Relaxed crystal structures

TlSr4BiCu2O10 (I4/mmm), relaxed in r2SCAN:
{"group": "I4/mmm", "cell": {"a": 5.225, "c": 18.179}, "sites": [["Tl", "2a", 0, 0, 0], ["Sr", "8g", 0, 0.5, 0.1481], ["Bi", "2b", 0, 0, 0.5], ["Cu", "4e", 0, 0, 0.2522], ["O", "4c", 0, 0.5, 0], ["O", "4e", 0, 0, 0.1132], ["O", "4e", 0, 0, 0.3806], ["O", "8f", 0.25, 0.25, 0.25]]}

K2SrWO5 (P4/nmm), relaxed in r2SCAN:
{"group": "P4/nmm", "origin": 2, "cell": {"a": 6.026, "c": 8.25}, "sites": [["K", "2a", 0.75, 0.25, 0], ["K", "2b", 0.75, 0.25, 0.5], ["Sr", "2c", 0.25, 0.25, 0.2215], ["W", "2c", 0.25, 0.25, 0.7307], ["O", "2c", 0.25, 0.25, 0.5119], ["O", "8j", 0.0366, 0.0366, 0.7884]]}

CsKSrWO5 (P4/nmm), relaxed in r2SCAN:
{"group": "P4/nmm", "origin": 2, "cell": {"a": 6.096, "c": 8.472}, "sites": [["K", "2a", 0.75, 0.25, 0], ["Cs", "2b", 0.75, 0.25, 0.5], ["Sr", "2c", 0.25, 0.25, 0.2321], ["W", "2c", 0.25, 0.25, 0.7404], ["O", "2c", 0.25, 0.25, 0.5266], ["O", "8j", 0.0376, 0.0376, 0.794]]}

RbKSrWO5 (P4/nmm), relaxed in r2SCAN:
{"group": "P4/nmm", "origin": 2, "cell": {"a": 6.052, "c": 8.328}, "sites": [["K", "2a", 0.75, 0.25, 0], ["Rb", "2b", 0.75, 0.25, 0.5], ["Sr", "2c", 0.25, 0.25, 0.2257], ["W", "2c", 0.25, 0.25, 0.7342], ["O", "2c", 0.25, 0.25, 0.517], ["O", "8j", 0.0369, 0.0369, 0.7903]]}

K2SrWO5 (P4mm), relaxed in r2SCAN:
{"group": "P4mm", "cell": {"a": 5.919, "c": 3.995}, "sites": [["W", "1a", 0, 0, 0.08], ["Sr", "1b", 0.5, 0.5, -0.0294], ["K", "2c", 0.5, 0, 0.5622], ["O", "1a", 0, 0, 0.6303], ["O", "4d", 0.2273, 0.2273, 0.1392]]}

K2SrWO5 (C2), relaxed in r2SCAN:
{"group": "C2", "cell": {"a": 10.366, "b": 6.227, "c": 10.51, "beta": 106.92}, "sites": [["W", "2a", 0, 0, 0], ["W", "2b", 0, 0.4535, 0.5], ["Sr", "4c", 0.7314, 0.011, 0.235], ["K", "4c", 0.107, 0.9974, 0.3232], ["K", "4c", 0.356, -0.0073, 0.0887], ["O", "4c", 0.1098, 0.2176, 0.1136], ["O", "4c", 0.1111, 0.7811, 0.1117], ["O", "4c", 0.8867, -0.0106, 0.1158], ["O", "4c", 0.0916, 0.2851, 0.6313], ["O", "4c", 0.8815, 0.6118, 0.5538]]}

K2SrWO5 (Cmcm), relaxed in r2SCAN:
{"group": "Cmcm", "cell": {"a": 8.738, "b": 8.552, "c": 8.06}, "sites": [["W", "4c", 0, 0.273, 0.25], ["Sr", "4c", 0, 0.7696, 0.25], ["K", "8e", 0.2572, 0, 0], ["O", "4c", 0, 0.489, 0.25], ["O", "8g", 0.2186, 0.2729, 0.25], ["O", "8f", 0, 0.1708, 0.0502]]}

Rb2SrWO5 (Cmcm), relaxed in r2SCAN:
{"group": "Cmcm", "cell": {"a": 8.773, "b": 8.993, "c": 8.172}, "sites": [["W", "4c", 0, 0.2738, 0.25], ["Sr", "4c", 0, 0.7469, 0.25], ["Rb", "8e", 0.2516, 0, 0], ["O", "4c", 0, 0.4776, 0.25], ["O", "8g", 0.2172, 0.2606, 0.25], ["O", "8f", 0, 0.1878, 0.0445]]}

RbKSrWO5 (C2/m), relaxed in r2SCAN:
{"group": "C2/m", "cell": {"a": 8.278, "b": 8.813, "c": 8.234, "beta": 95.72}, "sites": [["K", "4g", 0, 0.235, 0], ["Rb", "4h", 0, 0.2324, 0.5], ["Sr", "4i", 0.2921, 0, 0.7841], ["W", "4i", 0.2312, 0, 0.2609], ["O", "4i", 0.0087, 0, 0.2108], ["O", "4i", 0.2922, 0, 0.4795], ["O", "4i", 0.387, 0, 0.113], ["O", "8j", 0.2315, 0.2163, 0.2439]]}

K2SrWO5 (Fmm2), relaxed in r2SCAN:
{"group": "Fmm2", "cell": {"a": 8.521, "b": 8.069, "c": 9.26}, "sites": [["W", "4a", 0, 0, 0], ["Sr", "4a", 0, 0, 0.4524], ["K", "8b", 0.25, 0.25, 0.2327], ["O", "4a", 0, 0, 0.1991], ["O", "8d", 0.2242, 0, 1.0101], ["O", "8c", 0, 0.1953, 0.9]]}

RbKSrWO5 (Ama2), relaxed in r2SCAN:
{"group": "Ama2", "cell": {"a": 8.531, "b": 8.147, "c": 9.422}, "sites": [["K", "4a", 0, 0, 0], ["Rb", "4a", 0, 0, 0.4754], ["Sr", "4b", 0.25, 0.2447, 0.705], ["W", "4b", 0.25, 0.2587, 0.2595], ["O", "4b", 0.25, 0.0534, 0.1794], ["O", "4b", 0.25, 0.2765, 0.4547], ["O", "4b", 0.25, 0.4441, 0.1503], ["O", "8c", 0.0258, 0.2599, 0.2652]]}

Rb2Ba2Sr2W2O11 (P1), relaxed in PBEsol:
{"group": "P1", "cell": {"a": 6.02, "b": 5.878, "c": 10.388, "alpha": 106.69, "beta": 104.5, "gamma": 60.72}, "sites": [["W", "1a", 0, 0, 0], ["W", "1a", 0.5016, 0.5301, 0.5002], ["Sr", "1a", 0.7389, 0.7829, 0.2736], ["Sr", "1a", 0.2642, 0.2419, 0.7254], ["Ba", "1a", 0.3543, 0.3732, 0.1013], ["Ba", "1a", 0.6465, 0.6215, 0.8989], ["Rb", "1a", 0.0976, 0.1546, 0.3544], ["Rb", "1a", 0.9066, 0.8926, 0.6458], ["O", "1a", 0.3324, 0.9159, 0.1114], ["O", "1a", 0.6676, 0.0844, 0.888], ["O", "1a", 0.8463, 0.3547, 0.1104], ["O", "1a", 0.1475, 0.6517, 0.8903], ["O", "1a", 0.9039, 0.8576, 0.11], ["O", "1a", 0.1006, 0.1443, 0.8904], ["O", "1a", 0.4009, 0.4995, 0.645], ["O", "1a", 0.8434, 0.4036, 0.5923], ["O", "1a", 0.1598, 0.6487, 0.4073], ["O", "1a", 0.4965, 0.8466, 0.504], ["O", "1a", 0.6063, 0.2583, 0.3527]]}

Ba2SrWO6 (C2/m), relaxed in PBEsol:
{"group": "I2/m", "cell": {"a": 6.105, "b": 5.988, "c": 8.497, "beta": 91.3}, "sites": [["Ba", "4i", 0.509, 0, 0.2472], ["Sr", "2a", 0, 0, 0], ["W", "2c", 0, 0, 0.5], ["O", "4i", 0.0788, 0, 0.2815], ["O", "8j", 0.2825, 0.2732, -0.0448]]}

Rb2SrWO5 (Cmcm), relaxed in PBEsol:
{"group": "Cmcm", "cell": {"a": 8.731, "b": 8.987, "c": 8.094}, "sites": [["W", "4c", 0, 0.2739, 0.25], ["Sr", "4c", 0, 0.7453, 0.25], ["Rb", "8e", 0.2504, 0, 0], ["O", "4c", 0, 0.4785, 0.25], ["O", "8g", 0.2184, 0.2627, 0.25], ["O", "8f", 0, 0.1857, 0.0436]]}

Cs2Ba2Sr2W2O11 (P1), relaxed in PBEsol:
{"group": "P1", "cell": {"a": 6.101, "b": 6.045, "c": 10.736, "alpha": 107.82, "beta": 106.58, "gamma": 59.65}, "sites": [["W", "1a", 0, 0, 0], ["W", "1a", 0.496, 0.4964, 0.5084], ["Sr", "1a", 0.7634, 0.7777, 0.257], ["Sr", "1a", 0.2479, 0.2381, 0.741], ["Ba", "1a", 0.3663, 0.3682, 0.1096], ["Ba", "1a", 0.6341, 0.6233, 0.9014], ["Cs", "1a", 0.1324, 0.13, 0.367], ["Cs", "1a", 0.8919, 0.877, 0.6366], ["O", "1a", 0.338, 0.9274, 0.1079], ["O", "1a", 0.6662, 0.0669, 0.8943], ["O", "1a", 0.8368, 0.3459, 0.1096], ["O", "1a", 0.1656, 0.6615, 0.8909], ["O", "1a", 0.9288, 0.8367, 0.1037], ["O", "1a", 0.0721, 0.1624, 0.8963], ["O", "1a", 0.4023, 0.3956, 0.6175], ["O", "1a", 0.8381, 0.3932, 0.5937], ["O", "1a", 0.1798, 0.617, 0.3868], ["O", "1a", 0.4281, 0.8395, 0.5742], ["O", "1a", 0.622, 0.2405, 0.358]]}

K2SrWO5 (Imm2), relaxed in PBEsol:
{"group": "Imm2", "cell": {"a": 6.009, "b": 8.669, "c": 5.875}, "sites": [["W", "2a", 0, 0, 0], ["Sr", "2b", 0.5, 0, 0.5271], ["K", "4d", 0, 0.2574, 0.5062], ["O", "2a", 0, 0, 0.3113], ["O", "4c", 0.2645, 0, 0.8457], ["O", "4d", 0, 0.222, -0.0084]]}
